Relaxed point defects in CaHf2Li2N4 (R-3m)

Each is one defect in a periodic cell, named by the atoms that it adds and removes. Nearby atoms may have rearranged, and its site needn't be the most stable one. Unless it was free, the lattice is the bulk crystal's, which may come from another functional.

One N vacancy (Ca12Hf24Li24N47), relaxed in r2SCAN:
107
Lattice="9.7885 5.6514 0 0 -11.3028 0 3.2628 -15.0704 -10.998" pbc="T T T"
Ca 3.263 -15.072 -10.991
N 3.262 -22.619 -9.394
N 4.896 -19.783 -9.391
N 8.154 -19.78 -9.391
N 9.786 -16.951 -9.391
N 3.263 -16.933 -9.369
N 6.513 -16.949 -9.395
N 4.874 -14.14 -9.363
N 8.161 -14.127 -9.391
N 11.418 -14.132 -9.391
N 6.528 -11.3 -9.391
N 9.801 -11.297 -9.395
N 11.44 -8.487 -9.366
Hf 4.979 -16.062 -8.269
Hf 3.262 -13.09 -8.271
Hf 11.336 -10.41 -8.269
Hf 6.543 -18.858 -8.193
Hf 3.262 -18.827 -8.201
Hf 8.183 -16.018 -8.192
Hf 11.412 -15.988 -8.193
Hf 6.515 -13.193 -8.2
Hf 9.771 -13.206 -8.193
Hf 8.132 -10.367 -8.192
Hf 4.902 -10.337 -8.192
Hf 9.798 -7.542 -8.2
N 4.897 -17.885 -7.007
N 6.519 -15.076 -7.008
N 9.789 -15.069 -6.998
N 4.885 -12.246 -7.007
N 8.153 -12.246 -7.001
N 11.418 -12.233 -7.008
N 3.263 -9.412 -7.003
N 6.526 -9.418 -6.998
N 9.796 -9.425 -7.009
N 8.163 -6.594 -7.002
N 11.43 -6.594 -7.007
Li 3.263 -17.018 -6.106
Li 6.522 -16.951 -6.128
Li 4.95 -14.096 -6.106
Li 8.141 -14.129 -6.114
Li 11.427 -14.114 -6.115
Li 3.262 -11.307 -6.128
Li 6.517 -11.316 -6.115
Li 9.793 -11.299 -6.128
Li 4.886 -8.462 -6.115
Li 8.174 -8.477 -6.115
Li 11.364 -8.444 -6.106
Li 9.798 -5.665 -6.114
Li 1.648 -12.238 -4.856
Li 4.876 -12.237 -4.857
Li 8.162 -12.244 -4.866
Li 3.262 -9.425 -4.865
Li 6.526 -9.419 -4.865
Li 9.79 -9.436 -4.856
Li 1.617 -6.585 -4.858
Li 4.91 -6.583 -4.857
Li 8.153 -6.592 -4.865
Li 6.525 -3.786 -4.856
Li 9.789 -3.768 -4.864
Li 3.262 -15.07 -4.803
N 1.632 -14.13 -3.992
N 4.894 -14.13 -3.993
N 3.262 -11.302 -3.99
N 6.523 -11.305 -3.994
N 9.787 -11.305 -3.991
N 1.631 -8.477 -3.994
N 4.894 -8.477 -3.993
N 8.159 -8.48 -3.994
N 3.263 -5.652 -3.993
N 6.528 -5.653 -3.99
N 9.79 -5.653 -3.991
N 8.155 -2.829 -3.993
Hf 3.263 -13.183 -2.786
Hf 1.632 -10.359 -2.794
Hf 4.896 -10.357 -2.796
Hf 8.156 -10.364 -2.796
Hf 3.265 -7.532 -2.804
Hf 6.528 -7.535 -2.794
Hf 9.789 -7.534 -2.801
Hf 1.629 -4.712 -2.788
Hf 4.895 -4.71 -2.788
Hf 8.16 -4.711 -2.795
Hf 6.524 -1.882 -2.804
Hf 9.787 -1.884 -2.795
N 1.634 -12.245 -1.595
N 3.263 -9.418 -1.596
N 6.525 -9.42 -1.599
N 1.631 -6.593 -1.598
N 4.895 -6.593 -1.599
N 8.156 -6.595 -1.596
N 3.263 -3.768 -1.597
N 6.526 -3.769 -1.595
N 9.789 -3.766 -1.596
N 4.894 -0.942 -1.597
N 8.156 -0.942 -1.599
N 9.788 1.882 -1.596
Ca 1.642 -8.471 -0.023
Ca 4.89 -8.479 -0.006
Ca 3.263 -5.652 -0.003
Ca 6.517 -5.647 -0.02
Ca 1.63 -2.837 -0.019
Ca 4.899 -2.827 -0.005
Ca 8.146 -2.82 -0.023
Ca 3.273 0.007 -0.02
Ca 6.526 0 -0.005
Ca 9.788 0.004 -0.005
Ca 8.157 2.814 -0.021
